Relaxed structures: Pnnm FeAs2(101) on Pm-3m PbTiO3(100)

2 cells of FeAs2(101) on 5 of PbTiO3(100), with [11-1] along [012]; the film is strained by +4.4% and +4.0% in the plane and −1.5% along its normal. The learned potential PET-MAD placed the film on the substrate, for up to three pairs of terminations. DFT then relaxed up to 6 Å on each side of the interface, with the rest of the substrate held and the rest of the film rigid, and the same atoms of each slab alone.

The interface (72 As, 36 Fe, 75 O, 25 Pb and 25 Ti atoms), relaxed in r2SCAN+rVV10:
233
Lattice="3.9296 7.8592 0 -7.8592 3.9296 0 0 0 53.76" pbc="T T F"
O -2.101 1.958 6.836
O -6.03 5.888 6.836
O -2.101 5.888 6.836
O 1.829 5.888 6.836
O -2.101 9.817 6.836
Pb -7.421 3.977 6.851
Pb -3.491 3.977 6.851
Pb 0.438 3.977 6.851
Pb -3.491 7.907 6.851
Pb 0.438 7.907 6.851
Ti -1.837 1.986 8.711
O -6.017 3.921 8.72
O -2.087 3.921 8.72
O 1.842 3.921 8.72
Ti -5.766 5.916 8.711
Ti -1.837 5.916 8.711
Ti 2.093 5.916 8.711
O -2.087 7.851 8.72
O 1.842 7.851 8.72
Ti -1.837 9.846 8.711
O -0.039 1.934 8.758
O -3.969 5.864 8.758
O -0.039 5.864 8.758
O -3.969 9.793 8.758
O -0.039 9.793 8.758
O -2.051 1.951 10.733
O -5.981 5.88 10.733
O -2.051 5.88 10.733
O 1.879 5.88 10.733
O -2.051 9.81 10.733
Pb -7.649 3.962 10.765
Pb -3.72 3.962 10.765
Pb 0.21 3.962 10.765
Pb -3.72 7.891 10.765
Pb 0.21 7.891 10.765
O -3.93 1.965 12.694
Ti -1.965 1.965 12.694
O 0 1.965 12.694
O -5.894 3.93 12.694
O -1.965 3.93 12.694
O 1.965 3.93 12.694
Ti -5.894 5.894 12.694
O -3.93 5.894 12.694
Ti -1.965 5.894 12.694
O 0 5.894 12.694
Ti 1.965 5.894 12.694
O -1.965 7.859 12.694
O 1.965 7.859 12.694
O -3.93 9.824 12.694
Ti -1.965 9.824 12.694
Pb 0 0 14.659
O -1.965 1.965 14.659
Pb -3.93 3.93 14.659
Pb 0 3.93 14.659
O -5.894 5.894 14.659
O -1.965 5.894 14.659
O 1.965 5.894 14.659
Pb -3.93 7.859 14.659
Pb 0 7.859 14.659
O -1.965 9.824 14.659
O -3.93 1.965 16.623
Ti -1.965 1.965 16.623
O 0 1.965 16.623
O -5.894 3.93 16.623
O -1.965 3.93 16.623
O 1.965 3.93 16.623
Ti -5.894 5.894 16.623
O -3.93 5.894 16.623
Ti -1.965 5.894 16.623
O 0 5.894 16.623
Ti 1.965 5.894 16.623
O -1.965 7.859 16.623
O 1.965 7.859 16.623
O -3.93 9.824 16.623
Ti -1.965 9.824 16.623
Pb 0 0 18.588
O -1.965 1.965 18.588
Pb -3.93 3.93 18.588
Pb 0 3.93 18.588
O -5.894 5.894 18.588
O -1.965 5.894 18.588
O 1.965 5.894 18.588
Pb -3.93 7.859 18.588
Pb 0 7.859 18.588
O -1.965 9.824 18.588
O 1.904 7.843 20.447
Ti -1.875 1.978 20.51
O -5.936 3.922 20.502
O -2.019 3.895 20.53
O -3.929 5.872 20.504
Ti -1.911 5.914 20.531
O -0.032 5.867 20.525
Ti 1.993 5.937 20.516
O -3.991 9.812 20.537
O 0.007 1.94 20.555
Ti -5.805 5.92 20.57
O -1.977 7.833 20.593
O -0.047 9.814 20.613
Ti -1.959 9.866 20.557
O 1.926 3.924 20.663
O -1.933 1.818 22.437
Pb -3.816 3.917 22.438
Pb 0.003 7.993 22.386
O -2.119 9.908 22.503
Pb 0.122 3.809 22.591
Pb -7.687 3.952 22.556
O -5.806 5.719 22.551
O -2.006 5.749 22.598
O 1.849 6.154 22.602
Pb -3.874 7.947 22.688
O -3.887 2.036 24.036
O 1.954 4.003 24.118
O 0.02 1.946 24.225
O -1.883 7.832 24.239
Ti -1.836 1.843 24.332
Ti 1.813 5.845 24.401
Ti -1.947 6.016 24.436
Ti -1.706 9.844 24.48
Ti -5.778 5.811 24.559
O -4.022 9.718 24.587
O -2.078 3.854 24.651
O -0.058 5.688 24.844
O -3.889 6.098 24.787
O -5.899 3.863 24.882
O 1.916 7.961 24.897
As -3.87 9.279 26.427
As -1.947 3.471 26.496
As 1.334 3.063 26.613
As -0.566 8.966 26.625
Fe -4.001 6.844 26.828
Fe 1.881 8.832 26.844
Fe -5.968 3.03 26.912
Fe -0.082 4.993 26.91
As 0.272 0.91 27.29
As -4.148 4.483 27.308
As 1.738 6.464 27.308
As -1.662 6.838 27.288
As -5.098 7.423 28.861
As 0.796 9.417 28.89
As -2.576 9.812 28.931
As -0.609 3.932 28.952
Fe -4.65 3.445 29.343
Fe 1.256 5.411 29.331
Fe -2.695 7.362 29.343
Fe -0.732 1.478 29.354
As -2.797 4.972 29.788
As -6.199 5.301 29.78
As 3.111 6.937 29.794
As -0.29 7.272 29.792
As -1.772 2.015 31.387
As 0.735 4.342 31.39
As -3.737 7.91 31.387
As -1.23 10.236 31.39
Fe 0.637 1.926 31.828
Fe -3.293 3.892 31.827
Fe 2.601 5.856 31.827
Fe -1.328 7.82 31.828
As -1.422 5.401 32.262
As -4.809 5.777 32.267
As 1.085 7.742 32.267
As -3.387 11.296 32.262
As -0.417 2.467 33.862
As -3.804 2.829 33.865
As 2.09 4.794 33.865
As -2.382 8.361 33.862
Fe -1.938 4.343 34.302
Fe -5.867 6.307 34.303
Fe 0.027 8.272 34.303
Fe -3.903 10.238 34.302
As -5.962 3.888 34.737
As -0.067 5.853 34.737
As -3.454 6.229 34.742
As 2.44 8.194 34.742
As 0.938 2.918 36.337
As -2.449 3.28 36.34
As -1.027 8.813 36.337
As -4.414 9.175 36.34
Fe -0.583 4.795 36.777
Fe -4.512 6.759 36.778
Fe 1.382 8.723 36.778
Fe -2.548 10.689 36.777
As -0.134 0.786 37.217
As -4.607 4.34 37.212
As 1.288 6.304 37.212
As -2.099 6.681 37.217
As -1.094 3.732 38.815
As -5.566 7.3 38.812
As 0.329 9.264 38.812
As -3.059 9.627 38.815
Fe -1.192 1.316 39.253
Fe -5.122 3.282 39.252
Fe 0.772 5.247 39.252
Fe -3.157 7.21 39.253
As -3.252 4.791 39.686
As -6.638 5.168 39.691
As 2.643 6.756 39.686
As -0.744 7.132 39.691
As -2.246 1.857 41.287
As 0.261 4.184 41.289
As -4.211 7.751 41.287
As -1.704 10.078 41.289
Fe 0.163 1.768 41.728
Fe -3.767 3.733 41.727
Fe 2.127 5.698 41.727
Fe -1.802 7.662 41.728
As -1.896 5.243 42.161
As -5.283 5.619 42.166
As 0.611 7.584 42.166
As -3.861 11.137 42.161
As -0.883 2.324 43.782
As -4.274 2.664 43.783
As 1.621 4.628 43.783
As -2.848 8.218 43.782
Fe -2.452 4.151 44.173
Fe -6.392 6.157 44.172
Fe -0.498 8.121 44.172
Fe -4.417 10.045 44.173
As -6.458 3.742 44.59
As -0.564 5.707 44.59
As -3.946 6.046 44.593
As 1.949 8.011 44.593
As 0.57 2.793 46.424
As -2.83 3.162 46.421
As -1.395 8.687 46.424
As -4.795 9.056 46.421
Fe -1.022 4.761 46.603
Fe -4.884 6.528 46.605
Fe 1.011 8.493 46.605
Fe -2.986 10.656 46.603
As -0.587 0.558 46.998
As -5.094 4.258 46.998
As 0.8 6.222 46.998
As -2.552 6.453 46.998

The strained slab of Pnnm FeAs2(101) alone (72 As and 36 Fe atoms), relaxed in r2SCAN+rVV10:
108
Lattice="3.9296 7.8592 0 -7.8592 3.9296 0 0 0 33.6" pbc="T T F"
As 1.395 3.103 6.591
As -1.959 3.338 6.592
As -0.571 8.998 6.591
As -3.924 9.232 6.592
Fe -0.118 4.804 7.001
Fe -4.113 6.965 7.001
Fe 1.781 8.929 7.001
Fe -2.083 10.698 7.001
As 0.238 0.861 7.179
As -4.23 4.439 7.178
As 1.665 6.404 7.178
As -1.727 6.755 7.179
As -0.644 3.823 8.978
As -5.124 7.433 8.977
As 0.77 9.398 8.977
As -2.609 9.717 8.978
Fe -0.705 1.427 9.368
Fe -4.644 3.421 9.368
Fe 1.251 5.385 9.368
Fe -2.67 7.321 9.368
As -2.824 4.918 9.787
As -6.208 5.25 9.79
As 3.071 6.883 9.787
As -0.314 7.215 9.79
As -1.777 1.977 11.412
As 0.729 4.304 11.415
As -3.742 7.871 11.412
As -1.235 10.198 11.415
Fe 0.631 1.887 11.853
Fe -3.299 3.853 11.852
Fe 2.596 5.818 11.852
Fe -1.333 7.782 11.853
As -1.428 5.363 12.287
As -4.815 5.739 12.292
As 1.08 7.704 12.292
As -3.393 11.257 12.287
As -0.422 2.429 13.887
As -3.81 2.791 13.89
As 2.084 4.755 13.89
As -2.387 8.323 13.887
Fe -1.944 4.305 14.327
Fe -5.873 6.269 14.328
Fe 0.022 8.233 14.328
Fe -3.908 10.199 14.327
As -5.967 3.85 14.761
As -0.073 5.815 14.761
As -3.46 6.191 14.767
As 2.435 8.155 14.767
As 0.933 2.88 16.362
As -2.455 3.242 16.364
As -1.032 8.775 16.362
As -4.42 9.137 16.364
Fe -0.589 4.757 16.802
Fe -4.518 6.72 16.803
Fe 1.377 8.685 16.803
Fe -2.553 10.651 16.802
As -0.14 0.748 17.241
As -4.612 4.301 17.236
As 1.282 6.266 17.236
As -2.105 6.642 17.241
As -1.1 3.694 18.839
As -5.571 7.261 18.837
As 0.323 9.226 18.837
As -3.065 9.588 18.839
Fe -1.198 1.278 19.278
Fe -5.128 3.244 19.277
Fe 0.766 5.208 19.277
Fe -3.163 7.172 19.278
As -3.257 4.753 19.711
As -6.644 5.129 19.716
As 2.637 6.718 19.711
As -0.75 7.094 19.716
As -2.252 1.819 21.311
As 0.255 4.146 21.314
As -4.216 7.713 21.311
As -1.709 10.04 21.314
Fe 0.157 1.729 21.752
Fe -3.773 3.695 21.752
Fe 2.122 5.66 21.752
Fe -1.808 7.624 21.752
As -1.902 5.205 22.186
As -5.289 5.581 22.191
As 0.606 7.546 22.191
As -3.867 11.099 22.186
As -0.889 2.285 23.806
As -4.279 2.625 23.808
As 1.615 4.59 23.808
As -2.854 8.18 23.806
Fe -2.458 4.113 24.198
Fe -6.398 6.118 24.197
Fe -0.503 8.083 24.197
Fe -4.422 10.007 24.198
As -6.464 3.703 24.615
As -0.57 5.668 24.615
As -3.951 6.008 24.617
As 1.943 7.973 24.617
As 0.564 2.755 26.449
As -2.836 3.123 26.446
As -1.401 8.649 26.449
As -4.801 9.018 26.446
Fe -1.027 4.723 26.628
Fe -4.889 6.49 26.629
Fe 1.005 8.454 26.629
Fe -2.992 10.617 26.628
As -0.593 0.52 27.023
As -5.1 4.219 27.023
As 0.795 6.184 27.023
As -2.558 6.415 27.023

The interface (72 As, 36 Fe, 75 O, 25 Pb and 25 Ti atoms), relaxed in r2SCAN+rVV10:
233
Lattice="3.9296 7.8592 0 -7.8592 3.9296 0 0 0 56" pbc="T T F"
O -3.872 2.022 7.563
O 0.057 2.022 7.563
O -5.832 3.98 7.567
O -1.902 3.98 7.567
O -3.872 5.951 7.563
O 0.057 5.951 7.563
O -5.832 7.91 7.567
O -1.902 7.91 7.567
O 2.028 7.91 7.567
O -3.872 9.881 7.563
Ti -2.044 1.895 7.707
Ti -5.974 5.824 7.707
Ti -2.044 5.824 7.707
Ti 1.885 5.824 7.707
Ti -2.044 9.754 7.707
Pb -4.052 3.829 9.399
Pb -0.123 3.828 9.399
Pb -4.052 7.758 9.399
Pb -0.123 7.758 9.399
Pb 3.807 7.758 9.399
O -1.912 2.011 9.532
O -5.841 5.941 9.532
O -1.912 5.941 9.532
O 2.018 5.941 9.532
O -1.912 9.871 9.532
O -3.887 2.012 11.53
O 0.042 2.012 11.53
O -5.838 3.965 11.532
O -1.908 3.965 11.532
O -3.887 5.941 11.53
O 0.043 5.941 11.53
O -5.838 7.894 11.532
O -1.908 7.894 11.532
O 2.021 7.894 11.532
O -3.887 9.871 11.53
Ti -2.035 1.903 11.552
Ti -5.965 5.833 11.552
Ti -2.035 5.833 11.552
Ti 1.895 5.833 11.552
Ti -2.035 9.762 11.552
Pb 0 0 13.472
O -1.965 1.965 13.472
Pb -3.93 3.93 13.472
Pb 0 3.93 13.472
O -5.894 5.894 13.472
O -1.965 5.894 13.472
O 1.965 5.894 13.472
Pb -3.93 7.859 13.472
Pb 0 7.859 13.472
O -1.965 9.824 13.472
O -3.93 1.965 15.437
Ti -1.965 1.965 15.437
O 0 1.965 15.437
O -5.894 3.93 15.437
O -1.965 3.93 15.437
O 1.965 3.93 15.437
Ti -5.894 5.894 15.437
O -3.93 5.894 15.437
Ti -1.965 5.894 15.437
O 0 5.894 15.437
Ti 1.965 5.894 15.437
O -1.965 7.859 15.437
O 1.965 7.859 15.437
O -3.93 9.824 15.437
Ti -1.965 9.824 15.437
Pb 0 0 17.402
O -1.965 1.965 17.402
Pb -3.93 3.93 17.402
Pb 0 3.93 17.402
O -5.894 5.894 17.402
O -1.965 5.894 17.402
O 1.965 5.894 17.402
Pb -3.93 7.859 17.402
Pb 0 7.859 17.402
O -1.965 9.824 17.402
O -3.93 1.965 19.367
Ti -1.965 1.965 19.367
O 0 1.965 19.367
O -5.894 3.93 19.367
O -1.965 3.93 19.367
O 1.965 3.93 19.367
Ti -5.894 5.894 19.367
O -3.93 5.894 19.367
Ti -1.965 5.894 19.367
O 0 5.894 19.367
Ti 1.965 5.894 19.367
O -1.965 7.859 19.367
O 1.965 7.859 19.367
O -3.93 9.824 19.367
Ti -1.965 9.824 19.367
O -1.981 1.951 21.297
Pb 0.015 3.831 21.304
Pb -7.662 4.014 21.331
O -5.98 5.913 21.343
O -2.012 5.908 21.324
Pb -3.755 7.814 21.288
Pb 0.088 8.03 21.288
O -2.098 9.77 21.323
Pb -3.723 4.014 21.401
O 2.004 5.865 21.373
O -0.038 9.794 23.122
O -2.061 3.934 23.227
Ti 2.014 5.992 23.165
O -0.04 2.042 23.3
O -6.065 3.907 23.297
O -3.971 5.871 23.334
O -2.053 7.848 23.327
O 1.956 7.836 23.348
Ti -1.849 9.844 23.317
Ti -1.887 1.949 23.393
O 0.07 5.819 23.409
Ti -5.84 5.93 23.401
Ti -1.805 5.968 23.398
O -5.877 7.872 23.536
O -4.009 9.777 23.609
Pb -3.905 7.96 25.119
O -2.227 2.052 25.194
Pb 0.15 4.021 25.196
Pb -3.589 4.141 25.211
O -1.963 5.764 25.218
O -1.81 9.874 25.212
O -5.995 5.731 25.266
Pb -7.282 3.828 25.45
Pb 0.053 8.356 25.675
O 1.894 5.452 26.014
As 1.995 5.29 27.817
As -0.539 3.036 28.07
As -3.861 3.279 28.12
As -2.446 8.946 28.059
Fe -5.997 6.864 28.394
Fe -0.134 8.874 28.446
Fe -3.976 10.687 28.402
Fe -2.022 4.763 28.454
As -0.233 6.367 28.636
As -3.62 6.683 28.611
As 2.241 8.65 28.588
As -6.116 4.417 28.651
As 0.886 3.491 30.389
As -4.455 9.715 30.401
As -2.494 3.808 30.456
As -1.09 9.372 30.46
Fe -2.566 1.401 30.817
Fe -6.51 3.402 30.806
Fe -0.604 5.372 30.802
Fe -4.526 7.312 30.772
As -0.206 1.316 31.23
As -4.675 4.902 31.247
As 1.219 6.868 31.22
As -2.167 7.201 31.246
As -3.638 1.958 32.851
As -1.131 4.285 32.853
As -5.602 7.853 32.851
As -3.096 10.18 32.853
Fe -1.229 1.869 33.292
Fe -5.159 3.835 33.291
Fe 0.736 5.8 33.291
Fe -3.194 7.763 33.292
As -3.288 5.345 33.725
As -6.675 5.721 33.73
As 2.606 7.309 33.725
As -0.781 7.686 33.73
As -2.283 2.41 35.325
As 0.224 4.737 35.328
As -4.247 8.305 35.325
As -1.741 10.632 35.328
Fe 0.126 2.321 35.766
Fe -3.804 4.287 35.766
Fe 2.091 6.252 35.766
Fe -1.839 8.215 35.766
As -1.933 5.796 36.2
As -5.32 6.172 36.205
As 0.575 8.137 36.205
As -3.898 11.691 36.2
As -0.927 2.862 37.8
As -4.315 3.224 37.803
As 1.579 5.189 37.803
As -2.892 8.756 37.8
Fe -2.449 4.738 38.24
Fe -6.378 6.702 38.241
Fe -0.484 8.667 38.241
Fe -4.414 10.633 38.24
As -6.472 4.283 38.675
As -0.578 6.248 38.675
As -3.965 6.624 38.68
As 1.929 8.589 38.68
As 0.428 3.314 40.275
As -2.96 3.676 40.278
As -1.537 9.208 40.275
As -4.925 9.57 40.278
Fe -1.094 5.19 40.715
Fe -5.023 7.154 40.716
Fe 0.871 9.118 40.716
Fe -3.059 11.084 40.715
As -5.117 4.735 41.15
As 0.777 6.7 41.15
As -0.645 1.181 41.155
As -2.61 7.076 41.155
As 1.783 3.765 42.75
As -0.182 9.66 42.75
As -1.605 4.127 42.753
As -3.57 10.022 42.753
Fe -1.703 1.711 43.191
Fe -5.633 3.677 43.19
Fe 0.261 5.642 43.19
Fe -3.668 7.605 43.191
As 0.71 1.633 43.629
As -3.762 5.186 43.624
As 2.132 7.151 43.624
As -1.255 7.527 43.629
As -2.749 2.267 45.245
As -0.245 4.572 45.246
As -4.714 8.161 45.245
As -2.21 10.466 45.246
Fe -0.399 2.17 45.636
Fe -4.318 4.094 45.637
Fe 1.577 6.059 45.637
Fe -2.364 8.065 45.636
As -2.43 5.65 46.053
As -5.812 5.99 46.056
As 3.465 7.615 46.053
As 0.083 7.955 46.056
As -1.296 2.736 47.887
As -4.696 3.105 47.884
As 1.198 5.07 47.884
As -3.261 8.631 47.887
Fe 1.11 2.542 48.068
Fe -2.887 4.705 48.067
Fe 3.007 6.67 48.067
Fe -0.855 8.436 48.068
As -6.96 4.201 48.461
As -1.065 6.166 48.461
As -4.418 6.396 48.461
As 1.476 8.361 48.461
